Relaxed surfaces of Ag2O (Pn-3m)

Miller indices refer to the conventional cell with roughly a = 4.7 Å. A slab's termination, or an adsorbate's site, needn't be the most stable one. Unless it was free, the lattice is the bulk crystal's, which may come from another functional.

A (111) slab (40 Ag and 20 O atoms), relaxed in r2SCAN:
60
Lattice="6.727 0 0 0 11.6514 0 0 0 26.7582" pbc="T T F"
O 6.248 0.506 7.383
O 3.941 6.329 7.388
Ag 0.054 2.326 8.104
Ag 2.36 5.247 8.118
Ag 5.576 5.349 8.085
Ag 3.409 8.152 8.104
Ag 1.103 11.076 8.111
Ag 4.61 11.182 8.081
Ag 6.068 8.834 8.238
Ag 4.123 2.998 8.251
O 0.572 4.284 8.564
O 2.89 10.111 8.557
O 3.103 2.01 9.941
O 0.333 7.834 9.937
Ag 0.264 4.101 10.629
Ag 3.176 9.926 10.624
Ag 1.408 1.09 10.677
Ag 2.03 6.92 10.672
Ag 4.725 0.999 10.765
Ag 5.437 6.826 10.763
Ag 3.346 3.879 10.858
Ag 0.089 9.702 10.857
O 6.469 0.042 11.371
O 3.693 5.871 11.371
O 6.657 3.889 12.666
O 3.492 9.712 12.664
Ag 0.029 0.001 13.4
Ag 3.392 0.001 13.397
Ag 1.594 2.9 13.428
Ag 4.958 2.928 13.37
Ag 0.029 5.828 13.401
Ag 3.394 5.828 13.398
Ag 1.827 8.725 13.427
Ag 5.191 8.755 13.37
O 3.293 1.94 14.132
O 0.129 7.767 14.134
O 3.096 5.783 15.425
O 0.317 11.612 15.428
Ag 6.699 1.953 15.942
Ag 3.443 7.775 15.938
Ag 1.352 4.829 16.034
Ag 2.062 10.655 16.032
Ag 4.76 4.736 16.123
Ag 5.381 10.563 16.123
Ag 3.615 1.726 16.17
Ag 6.526 7.555 16.172
O 6.456 3.821 16.862
O 3.684 9.644 16.856
O 3.908 1.542 18.237
O 6.225 7.371 18.237
Ag 2.674 8.652 18.549
Ag 0.73 2.823 18.557
Ag 2.187 0.474 18.716
Ag 5.695 0.578 18.685
Ag 3.389 3.5 18.691
Ag 1.22 6.301 18.713
Ag 4.438 6.406 18.682
Ag 0.016 9.329 18.696
O 2.857 5.323 19.409
O 0.55 11.15 19.416

A (221) slab (56 Ag and 28 O atoms), relaxed in r2SCAN with the first 32 atoms held:
84
Lattice="10.6363 0 0 -4.2545 12.7635 0 0 0 25.4989" pbc="T T F"
O 2.659 4.432 10.768
O 0.532 10.814 10.768
Ag 5.318 0 11.164
Ag 4.255 3.191 11.164
Ag 3.191 6.382 11.164
Ag 2.127 9.573 11.164
O 5.85 1.95 11.56
O 3.723 8.332 11.56
Ag 2.127 0.709 11.957
Ag 1.064 3.9 11.957
Ag 0 7.091 11.957
Ag -1.064 10.282 11.957
O 6.914 5.85 12.353
O 4.786 12.232 12.353
Ag 9.573 1.418 12.749
Ag 8.509 4.609 12.749
Ag 7.445 7.8 12.749
Ag 6.382 10.991 12.749
O -0.532 3.368 13.146
O -2.659 9.75 13.146
Ag 6.382 2.127 13.542
Ag 5.318 5.318 13.542
Ag 4.255 8.509 13.542
Ag 3.191 11.7 13.542
O 2.659 0.886 13.939
O 0.532 7.268 13.939
Ag 3.191 2.836 14.335
Ag 2.127 6.027 14.335
Ag 1.064 9.218 14.335
Ag 0 12.409 14.335
O 3.723 4.786 14.731
O 1.595 11.168 14.731
O 2.212 8.395 7.515
O 4.649 2.309 7.557
Ag 6.035 0.911 8.121
Ag 3.82 7.268 8.126
Ag 5.245 9.651 8.068
Ag 2.648 10.279 8.06
Ag 4.931 4.223 8.204
Ag 5.377 12.512 8.265
O 3.218 12.207 8.434
O 5.489 6.174 8.472
Ag 2.165 5.044 8.708
Ag 3.234 1.529 8.759
Ag 0.903 7.596 8.845
Ag -0.047 11.653 8.792
O 9.067 2.904 9.122
O 7.051 9.584 9.27
Ag 0.066 1.854 9.627
Ag -3.024 11.502 9.56
Ag -0.964 4.78 9.669
Ag -2.145 8.18 9.802
O 1.742 0.686 9.916
O -0.596 6.793 9.999
Ag 7.534 2.446 10.413
Ag 6.173 6.007 10.4
Ag 3.808 12.076 10.498
Ag 5.572 8.944 10.725
Ag 0.841 0.29 14.828
Ag 0.354 3.859 14.983
Ag -1.128 6.669 15.078
Ag -2.199 10.232 15.129
O 4.932 8.697 15.493
O 6.631 2.357 15.591
Ag 5.321 10.732 15.701
Ag 6.429 7.31 15.848
Ag 8.266 1.175 15.938
Ag 7.257 4.307 15.86
O 5.608 12.721 16.216
O 7.996 6.11 16.368
Ag 3.97 5.922 16.61
Ag 3.178 8.575 16.585
Ag 4.995 1.962 16.782
Ag 1.399 11.955 16.803
O 0.745 4.448 17.014
O -1.772 10.64 17.087
Ag 9.436 3.424 17.204
Ag 1.207 6.457 17.263
Ag -0.037 9.565 17.253
Ag 0.506 1.133 17.479
Ag 2.214 3.125 17.491
Ag -1.255 12.566 17.454
O 1.558 8.412 17.776
O 3.484 1.694 18.119
